Relaxed structures from a DFT study of Ge on Ga's site at the threading mixed (a+c) dislocation in GaN (P63mc)

They can include metastable forms and reference structures, such as a clean host or a free molecule. Learned potentials proposed many of the starting structures, and made any amorphous part.

The defect in the dipole's cell (Ga335GeN336, net moment 1 μB), relaxed in r2SCAN:
672
Lattice="19.2073 -19.3712 2.4399 18.9034 19.3712 -3.2153 0 0 10.3674" pbc="T T T"
N 16.961 11.992 -1.859
N 21.712 9.216 -1.775
N 20.174 11.985 -1.754
N 23.34 11.997 -1.793
N 15.494 14.843 -1.793
N 18.737 14.768 -1.651
N 21.926 14.763 -1.634
Ga 28.039 7.457 -1.508
Ga 13.684 10.153 -1.546
Ga 26.449 10.168 -1.373
N 20.631 17.536 -1.427
N 17.454 17.572 -1.435
Ga 16.897 10.115 -1.27
Ga 15.347 12.944 -1.304
Ga 24.91 7.429 -1.202
Ga 23.299 10.161 -1.179
Ga 24.939 12.918 -1.186
Ga 26.614 4.724 -1.127
Ga 18.548 7.348 -1.139
Ga 21.755 7.39 -1.085
Ga 20.116 10.133 -1.146
Ga 18.578 12.898 -1.122
Ga 21.777 12.908 -1.087
Ga 17.165 15.696 -0.989
Ga 20.335 4.612 -0.912
Ga 23.506 4.653 -0.939
Ga 20.365 15.671 -0.933
Ga 28.575 2.104 -0.787
Ga 25.447 1.927 -0.696
Ga 19.086 18.45 -0.707
Ga 35.345 0.971 -0.618
Ga 32.22 1.284 -0.595
Ga 19.142 1.821 -0.623
Ga 22.299 1.867 -0.634
Ge 30.31 -0.502 -0.495
Ga 27.337 -0.773 -0.356
N 32.584 4.8 -0.383
Ga 24.219 -0.887 -0.331
N 7.077 4.64 -0.281
Ga 12.852 0.538 -0.129
Ga 34.176 3.789 -0.11
N 10.35 4.574 -0.115
N 8.86 7.395 -0.063
Ga 26.217 -3.629 0.015
Ga 9.882 0.84 0.028
Ga 6.732 0.912 0.038
N 31.34 -4.42 0.145
Ga 3.569 0.918 0.052
N 10.523 10.204 0.101
N 12.118 7.321 0.221
Ga 16.794 -3.799 0.315
Ga 29.524 -3.66 0.281
Ga 5.444 3.695 0.263
Ga 8.653 3.663 0.329
N 29.544 4.821 0.262
N 13.716 4.406 0.402
N 27.976 7.481 0.432
N 13.727 10.17 0.427
Ga 7.21 6.468 0.453
Ga 11.925 3.575 0.554
Ga 10.428 6.411 0.639
N 15.332 7.277 0.593
N 26.404 10.189 0.571
Ga 31.291 -6.322 0.744
N 12.205 -4.769 0.724
Ga 31.191 4.138 0.685
N 24.889 7.423 0.744
N 16.92 10.12 0.695
N 15.381 12.965 0.663
Ga 15.399 -6.585 0.832
N 26.59 4.699 0.814
N 18.567 7.329 0.825
N 20.116 10.135 0.811
N 23.278 10.17 0.771
N 18.577 12.917 0.838
N 24.895 12.949 0.763
N 10.644 -7.434 0.881
N 17.133 4.5 0.93
Ga 29.602 6.627 0.883
N 21.76 7.376 0.869
Ga 12.083 9.201 0.87
N 21.752 12.93 0.866
N 33.483 -1.648 1.019
N 20.365 4.58 1.048
N 23.523 4.625 1.012
Ga 13.674 6.285 1.018
N 17.144 15.727 0.972
N 20.33 15.705 1.023
Ga 28.016 9.285 1.059
Ga 13.704 12.042 1.084
N 7.551 -7.384 1.233
Ga 13.848 -4.055 1.183
N 28.675 2.03 1.161
Ga 15.28 9.167 1.193
N 19.042 18.494 1.247
Ga 12.278 -6.58 1.332
N 9.226 -4.664 1.264
Ga 33.145 -3.538 1.277
N 30.323 -0.575 1.346
N 35.365 1.027 1.339
N 32.247 1.352 1.337
N 19.173 1.777 1.336
N 22.338 1.834 1.323
N 25.505 1.881 1.262
Ga 26.497 6.543 1.314
Ga 24.877 9.255 1.34
N 16.015 1.63 1.353
Ga 28.185 3.855 1.407
Ga 16.953 6.395 1.406
Ga 18.512 9.197 1.407
Ga 16.939 11.977 1.358
Ga 23.34 11.995 1.441
Ga 15.468 14.793 1.42
Ga 10.692 -9.235 1.497
N 6.161 -4.606 1.494
Ga 20.189 6.45 1.549
Ga 23.368 6.483 1.519
Ga 21.716 9.227 1.456
Ga 20.16 11.977 1.472
N 11.201 -1.985 1.56
N 24.248 -0.922 1.623
N 27.38 -0.839 1.589
Ga 15.608 3.505 1.589
Ga 18.712 14.743 1.571
Ga 21.907 14.747 1.596
N 8.057 -1.85 1.681
N 14.763 -1.372 1.701
N 17.906 -1.062 1.721
N 21.085 -0.967 1.659
Ga 18.812 3.649 1.745
Ga 25.132 3.739 1.681
Ga 9.164 -6.501 1.777
Ga 10.831 -3.822 1.847
N 4.895 -1.831 1.759
Ga 35.147 -0.859 1.757
N 12.834 0.567 1.801
Ga 21.996 3.698 1.768
N 34.142 3.863 1.823
Ga 17.432 17.532 1.793
Ga 20.604 17.512 1.8
N 23.033 -3.711 1.939
Ga 32.114 -0.561 1.888
N 19.875 -3.752 2.017
N 26.238 -3.669 1.974
N 3.595 0.943 2.007
N 6.757 0.939 1.992
N 9.896 0.881 1.979
Ga 23.975 0.953 2.04
Ga 27.173 1.047 1.982
N 23.068 -14.725 2.124
Ga 7.767 -3.707 2.131
Ga 17.673 0.826 2.104
Ga 20.809 0.909 2.076
Ga 30.433 1.697 2.076
Ga 33.874 2.01 2.142
N 19.9 -14.72 2.194
N 21.624 -6.488 2.186
N 24.818 -6.457 2.167
N 29.493 -3.562 2.189
Ga 14.656 0.574 2.248
N 5.468 3.719 2.221
N 21.63 -11.98 2.27
N 24.827 -11.969 2.251
N 23.269 -9.224 2.259
N 26.487 -9.198 2.319
N 28.058 -6.401 2.319
N 16.772 -3.885 2.252
Ga 4.632 -3.691 2.254
Ga 29.04 -1.671 2.313
N 8.682 3.698 2.292
N 16.785 -14.656 2.388
N 18.475 -11.968 2.432
N 20.094 -9.247 2.358
N 18.475 -6.539 2.37
Ga 19.557 -1.886 2.436
Ga 22.719 -1.839 2.377
Ga 25.884 -1.786 2.363
Ga 12.877 -1.397 2.402
Ga 9.705 -1.003 2.382
Ga 6.52 -0.93 2.45
N 7.231 6.487 2.413
Ga 19.611 -18.453 2.529
Ga 16.393 -2.037 2.531
Ga 3.348 -0.924 2.49
N 11.955 3.594 2.511
N 31.045 3.744 2.498
N 16.938 -9.255 2.617
N 10.462 6.429 2.606
Ga 21.477 -15.684 2.726
N 15.339 -11.93 2.75
N 31.351 -6.309 2.717
Ga 21.492 -4.622 2.685
Ga 24.667 -4.581 2.659
Ga 11.563 1.699 2.71
Ga 2.049 1.847 2.736
Ga 8.385 1.817 2.723
Ga 5.214 1.85 2.711
Ga 18.341 -15.676 2.842
Ga 23.239 -7.37 2.841
N 15.341 -6.561 2.77
Ga 27.914 -4.501 2.791
N 29.546 6.54 2.822
N 12.117 9.196 2.842
Ga 20.064 -12.918 2.943
Ga 23.224 -12.908 2.853
Ga 21.698 -10.153 2.937
Ga 24.875 -10.126 2.91
Ga 20.09 -7.41 2.949
Ga 26.442 -7.328 2.898
Ga 18.39 -4.684 2.856
Ga 7.099 4.614 2.941
Ga 32.67 4.666 2.873
Ga 28.085 -10.115 3.037
N 13.788 -9.237 3.01
N 13.729 -3.782 3.003
N 13.736 6.296 2.996
N 27.97 9.247 3
Ga 18.554 -10.161 3.118
Ga 29.68 -7.277 3.145
Ga 10.358 4.531 3.098
N 13.722 12.061 3.056
Ga 16.942 -12.882 3.178
N 12.206 -11.889 3.2
Ga 16.97 -7.439 3.233
N 33.136 -3.531 3.23
Ga 8.85 7.379 3.153
N 15.311 9.168 3.165
N 12.215 -6.526 3.272
Ga 15.319 -4.721 3.327
N 28.095 3.75 3.348
N 26.447 6.493 3.258
N 24.852 9.236 3.287
Ga 10.489 10.192 3.313
N 16.959 11.993 3.325
Ga 15.416 -10.137 3.446
N 10.637 -9.203 3.438
Ga 31.396 -4.45 3.385
N 16.981 6.376 3.372
Ga 12.08 7.296 3.43
N 18.527 9.193 3.368
N 21.712 9.216 3.409
N 20.173 11.985 3.43
N 23.339 11.997 3.391
N 15.487 14.843 3.391
N 15.543 3.515 3.527
Ga 29.688 4.755 3.521
N 20.181 6.426 3.506
N 23.337 6.451 3.469
N 18.734 14.769 3.533
Ga 13.838 -12.785 3.595
N 25.068 3.686 3.627
Ga 13.761 4.417 3.641
Ga 13.681 10.159 3.637
N 21.925 14.764 3.55
Ga 13.841 -7.441 3.669
N 9.105 -6.461 3.72
N 35.105 -0.815 3.71
N 18.771 3.618 3.703
N 21.948 3.655 3.721
Ga 28.039 7.455 3.676
N 10.736 -3.74 3.782
N 32.077 -0.567 3.815
Ga 15.297 7.287 3.804
Ga 26.449 10.167 3.811
N 20.63 17.536 3.757
N 17.451 17.572 3.752
Ga 12.267 -10.098 3.868
N 27.085 0.987 3.937
Ga 16.895 10.116 3.913
Ga 15.343 12.944 3.878
Ga 12.352 -4.725 3.97
N 20.754 0.859 4.029
N 23.907 0.898 3.995
N 30.303 1.381 3.975
Ga 18.547 7.349 4.045
Ga 24.909 7.43 3.982
Ga 20.115 10.133 4.038
Ga 23.298 10.162 4.005
Ga 24.939 12.918 3.998
Ga 10.709 -7.411 4.126
N 7.701 -3.659 4.078
N 17.623 0.785 4.053
N 33.845 2.09 4.089
Ga 17.085 4.552 4.143
Ga 26.613 4.723 4.059
Ga 21.755 7.39 4.099
Ga 18.577 12.898 4.062
Ga 21.776 12.908 4.097
N 4.581 -3.651 4.205
Ga 33.461 -1.737 4.228
N 14.619 0.546 4.181
Ga 23.506 4.651 4.245
Ga 17.16 15.695 4.194
N 22.665 -1.891 4.331
N 25.828 -1.843 4.317
N 28.966 -1.729 4.267
N 12.824 -1.327 4.338
N 9.645 -0.953 4.342
Ga 20.334 4.612 4.271
Ga 20.364 15.672 4.25
N 19.505 -1.941 4.391
N 3.296 -0.882 4.444
N 6.462 -0.884 4.405
Ga 28.585 2.092 4.396
N 19.634 -18.421 4.485
Ga 7.576 -7.381 4.475
Ga 9.255 -4.688 4.508
N 16.39 -2.116 4.481
Ga 22.3 1.866 4.549
Ga 25.453 1.919 4.483
Ga 19.084 18.45 4.477
N 21.441 -4.664 4.637
N 24.637 -4.618 4.619
Ga 35.347 0.97 4.565
Ga 32.22 1.249 4.595
Ga 15.989 1.711 4.575
Ga 19.141 1.821 4.56
N 21.493 -15.66 4.679
Ga 6.154 -4.62 4.73
Ga 30.306 -0.502 4.671
N 11.5 1.78 4.668
N 1.998 1.888 4.689
N 5.168 1.891 4.666
N 8.344 1.865 4.679
N 18.342 -15.642 4.791
N 23.231 -12.891 4.807
N 23.218 -7.387 4.796
N 18.312 -4.743 4.801
N 27.905 -4.548 4.753
Ga 11.149 -2.071 4.793
Ga 27.35 -0.799 4.82
N 32.555 4.77 4.806
N 20.054 -12.902 4.892
N 21.682 -10.151 4.888
N 24.879 -10.122 4.868
N 20.044 -7.431 4.896
N 26.445 -7.343 4.861
Ga 8.026 -1.882 4.908
Ga 14.735 -1.286 4.939
Ga 17.884 -0.998 4.943
Ga 21.057 -0.928 4.885
Ga 24.216 -0.888 4.853
N 7.077 4.641 4.903
N 28.107 -10.114 5.002
Ga 4.867 -1.853 4.988
N 16.907 -12.863 5.12
N 18.516 -10.163 5.062
N 29.713 -7.291 5.117
Ga 12.852 0.538 5.054
Ga 34.17 3.786 5.072
N 10.35 4.574 5.069
N 8.86 7.396 5.12
Ga 18.104 -17.506 5.25
N 16.899 -7.474 5.177
Ga 23.007 -3.678 5.166
Ga 26.206 -3.631 5.197
Ga 9.882 0.841 5.212
Ga 3.57 0.919 5.236
Ga 6.733 0.912 5.222
N 15.202 -4.813 5.265
N 31.307 -4.4 5.32
Ga 19.86 -3.712 5.25
N 10.523 10.207 5.285
Ga 19.955 -14.755 5.428
Ga 23.106 -14.751 5.353
N 15.354 -10.167 5.388
Ga 21.623 -6.462 5.418
Ga 24.8 -6.43 5.393
Ga 29.479 -3.563 5.403
Ga 5.444 3.695 5.447
N 12.118 7.321 5.404
N 13.754 -12.861 5.536
Ga 21.661 -11.99 5.503
Ga 24.839 -11.977 5.477
Ga 23.276 -9.215 5.489
Ga 26.474 -9.192 5.541
Ga 28.021 -6.38 5.539
Ga 16.793 -3.8 5.499
Ga 8.653 3.664 5.513
N 29.558 4.8 5.46
Ga 16.861 -14.706 5.63
Ga 20.12 -9.239 5.595
N 13.766 -7.48 5.609
Ga 18.495 -6.512 5.611
N 13.715 4.406 5.585
Ga 7.21 6.469 5.637
N 27.98 7.473 5.615
N 13.726 10.171 5.609
Ga 18.526 -11.986 5.672
Ga 11.925 3.575 5.737
N 12.203 -10.137 5.807
Ga 10.428 6.412 5.823
N 15.331 7.278 5.776
N 26.406 10.186 5.755
N 15.381 12.967 5.846
Ga 16.983 -9.269 5.86
Ga 31.277 -6.298 5.918
N 12.205 -4.77 5.908
Ga 31.184 4.059 5.905
N 24.891 7.422 5.928
N 16.92 10.121 5.879
N 24.895 12.948 5.946
Ga 15.396 -11.979 5.994
Ga 15.398 -6.586 6.016
N 26.592 4.695 6.001
N 18.567 7.329 6.008
N 20.116 10.136 5.995
N 23.278 10.169 5.954
N 18.576 12.918 6.022
N 21.752 12.93 6.05
N 10.644 -7.435 6.065
N 17.132 4.5 6.113
Ga 29.606 6.612 6.066
N 21.759 7.377 6.053
Ga 12.082 9.202 6.053
N 33.473 -1.655 6.199
N 20.364 4.58 6.231
N 23.52 4.626 6.196
Ga 13.674 6.285 6.202
Ga 28.018 9.279 6.242
N 17.143 15.73 6.155
N 20.329 15.706 6.206
Ga 13.844 -9.268 6.254
N 28.643 2.014 6.346
Ga 13.706 12.04 6.265
Ga 12.273 -11.93 6.444
N 7.551 -7.385 6.417
N 9.226 -4.665 6.448
Ga 13.847 -4.056 6.368
Ga 33.124 -3.546 6.442
N 25.489 1.884 6.442
Ga 15.28 9.167 6.377
N 19.035 18.494 6.431
Ga 12.277 -6.58 6.516
N 35.363 1.027 6.523
N 32.246 1.324 6.536
N 16.014 1.63 6.537
N 19.17 1.777 6.519
N 22.332 1.834 6.506
Ga 26.499 6.54 6.497
Ga 24.877 9.254 6.524
Ga 16.939 11.978 6.542
N 30.29 -0.511 6.599
Ga 28.187 3.843 6.592
Ga 16.953 6.395 6.59
Ga 18.511 9.197 6.591
Ga 21.716 9.227 6.639
Ga 23.34 11.995 6.624
Ga 15.47 14.794 6.603
Ga 10.693 -9.236 6.682
N 6.16 -4.606 6.678
N 11.2 -1.985 6.744
Ga 20.189 6.45 6.733
Ga 23.368 6.484 6.702
Ga 20.16 11.977 6.656
N 21.081 -0.967 6.843
N 24.238 -0.921 6.809
N 27.351 -0.831 6.769
Ga 15.608 3.505 6.773
Ga 18.711 14.745 6.755
Ga 21.906 14.748 6.779
N 4.895 -1.831 6.943
N 8.056 -1.85 6.865
N 14.762 -1.372 6.885
N 17.904 -1.062 6.905
Ga 35.139 -0.859 6.935
Ga 18.811 3.65 6.928
Ga 25.129 3.74 6.863
Ga 9.164 -6.502 6.961
Ga 10.831 -3.822 7.03
N 12.834 0.567 6.984
Ga 21.994 3.699 6.951
N 34.141 3.866 7.005
Ga 17.422 17.534 6.974
Ga 20.6 17.513 6.983
N 23.028 -3.712 7.123
Ga 32.1 -0.597 7.066
N 18.048 -17.456 7.202
N 19.873 -3.753 7.201
N 26.227 -3.668 7.157
N 3.594 0.942 7.191
N 6.756 0.939 7.176
N 9.896 0.881 7.163
Ga 23.964 0.953 7.223
Ga 27.138 1.046 7.162
Ga 30.352 1.466 7.197
N 23.068 -14.724 7.308
Ga 7.767 -3.708 7.315
N 29.455 -3.513 7.332
Ga 17.671 0.826 7.288
Ga 20.805 0.909 7.259
Ga 33.864 2.011 7.317
N 19.899 -14.72 7.378
N 24.827 -11.968 7.435
N 23.269 -9.225 7.443
N 21.623 -6.489 7.37
N 24.816 -6.458 7.351
N 16.771 -3.886 7.436
Ga 4.631 -3.691 7.438
Ga 14.656 0.574 7.432
N 5.468 3.719 7.404
N 21.629 -11.98 7.454
N 20.092 -9.248 7.542
N 26.487 -9.196 7.503
N 28.059 -6.392 7.505
Ga 25.871 -1.788 7.543
Ga 29.015 -1.64 7.472
N 8.682 3.698 7.475
N 16.781 -14.656 7.572
N 18.473 -11.969 7.616
N 18.473 -6.541 7.554
Ga 19.555 -1.886 7.62
Ga 22.713 -1.841 7.561
Ga 12.877 -1.397 7.586
Ga 9.704 -1.003 7.566
Ga 6.52 -0.93 7.633
N 7.231 6.487 7.597
Ga 19.612 -18.453 7.713
Ga 16.392 -2.038 7.715
Ga 3.347 -0.924 7.674
N 11.955 3.594 7.694
N 31.061 3.735 7.731
N 16.935 -9.26 7.802
Ga 24.663 -4.582 7.843
N 10.462 6.429 7.789
Ga 21.477 -15.684 7.91
N 15.33 -11.941 7.935
N 31.351 -6.303 7.897
Ga 21.49 -4.623 7.869
Ga 11.563 1.699 7.894
Ga 2.048 1.847 7.919
Ga 8.385 1.817 7.906
Ga 5.213 1.85 7.895
Ga 18.339 -15.676 8.026
Ga 23.224 -12.907 8.036
Ga 23.239 -7.371 8.024
N 15.34 -6.562 7.954
Ga 18.388 -4.685 8.04
Ga 27.922 -4.485 7.959
N 29.545 6.546 8.003
N 12.119 9.194 8.025
Ga 20.063 -12.918 8.126
Ga 21.698 -10.153 8.121
Ga 24.875 -10.124 8.094
Ga 20.089 -7.411 8.132
Ga 26.444 -7.324 8.079
Ga 7.099 4.614 8.124
Ga 32.671 4.682 8.052
Ga 28.085 -10.113 8.22
N 13.786 -9.24 8.194
N 13.729 -3.783 8.187
N 13.736 6.296 8.18
N 27.97 9.248 8.183
N 13.731 12.053 8.238
Ga 18.553 -10.162 8.301
Ga 29.681 -7.273 8.326
Ga 10.358 4.53 8.282
Ga 8.85 7.378 8.337
N 15.313 9.165 8.348
Ga 16.939 -12.884 8.363
N 12.202 -11.894 8.383
Ga 16.968 -7.442 8.417
N 33.139 -3.525 8.408
N 26.448 6.492 8.441
N 12.215 -6.528 8.456
Ga 15.319 -4.723 8.511
N 28.099 3.746 8.533
N 24.852 9.235 8.47
Ga 10.49 10.188 8.497
Ga 15.412 -10.145 8.629
N 10.637 -9.206 8.622
Ga 31.418 -4.458 8.577
N 16.982 6.375 8.556
Ga 12.081 7.295 8.614
N 18.528 9.193 8.552
N 15.544 3.515 8.711
Ga 29.693 4.758 8.69
N 20.182 6.426 8.69
N 23.338 6.451 8.653
Ga 13.825 -12.807 8.775
N 25.068 3.688 8.81
Ga 13.761 4.417 8.825
Ga 13.84 -7.443 8.852
N 9.105 -6.462 8.904
N 35.082 -0.813 8.89
N 18.771 3.617 8.886
N 21.948 3.655 8.905
N 10.736 -3.74 8.966
N 32.033 -0.587 9.046
Ga 15.298 7.285 8.988
Ga 12.266 -10.104 9.052
N 27.077 0.999 9.124
Ga 12.351 -4.726 9.153
N 17.624 0.785 9.237
N 20.754 0.859 9.213
N 23.907 0.899 9.18
N 30.275 1.303 9.167
Ga 10.709 -7.413 9.309
N 7.701 -3.659 9.261
N 33.845 2.092 9.267
Ga 17.086 4.551 9.327
N 4.581 -3.651 9.389
Ga 33.457 -1.75 9.429
N 28.989 -1.647 9.429
N 14.619 0.546 9.365
N 22.669 -1.891 9.516
N 25.841 -1.841 9.501
N 12.825 -1.328 9.522
N 9.645 -0.953 9.525
N 19.507 -1.941 9.575
N 3.294 -0.882 9.628
N 6.461 -0.884 9.589
N 19.633 -18.421 9.669
Ga 7.576 -7.383 9.658
Ga 9.255 -4.689 9.691
N 16.391 -2.116 9.665
N 21.444 -4.664 9.821
N 24.646 -4.615 9.804
Ga 15.989 1.711 9.758
N 5.167 1.89 9.85
N 21.493 -15.661 9.863
Ga 6.154 -4.621 9.913
N 27.929 -4.537 9.936
N 11.5 1.78 9.852
N 1.997 1.888 9.873
N 8.344 1.864 9.863
N 18.342 -15.643 9.975
N 23.231 -12.891 9.991
N 23.22 -7.385 9.979
N 26.447 -7.341 10.043
N 18.314 -4.742 9.984
Ga 11.149 -2.071 9.977
N 20.055 -12.902 10.076
N 21.683 -10.15 10.072
N 24.88 -10.122 10.052
N 20.045 -7.43 10.08
Ga 8.026 -1.883 10.091
Ga 14.736 -1.286 10.123
Ga 17.885 -0.998 10.127
Ga 21.06 -0.928 10.069
N 18.517 -10.162 10.246
N 28.108 -10.114 10.186
Ga 4.866 -1.853 10.171
N 16.909 -12.862 10.304
N 29.718 -7.293 10.3
Ga 18.101 -17.507 10.432
N 16.901 -7.472 10.36
N 15.203 -4.813 10.449
Ga 19.862 -3.712 10.434
Ga 23.011 -3.678 10.35
Ga 23.106 -14.751 10.537
Ga 19.955 -14.755 10.612
N 15.357 -10.162 10.571
Ga 21.624 -6.461 10.602
Ga 24.802 -6.429 10.577
N 13.759 -12.848 10.715
Ga 21.662 -11.99 10.687
Ga 24.839 -11.977 10.661
Ga 23.277 -9.214 10.673
Ga 26.475 -9.193 10.724
Ga 28.023 -6.388 10.722
Ga 16.86 -14.707 10.812
Ga 20.121 -9.238 10.779
N 13.766 -7.478 10.792
Ga 18.496 -6.51 10.795
Ga 18.527 -11.986 10.855
N 12.204 -10.134 10.991
Ga 16.985 -9.267 11.043
Ga 15.399 -11.973 11.174
Ga 13.845 -9.266 11.437
Ga 12.274 -11.927 11.626
N 18.046 -17.457 12.386
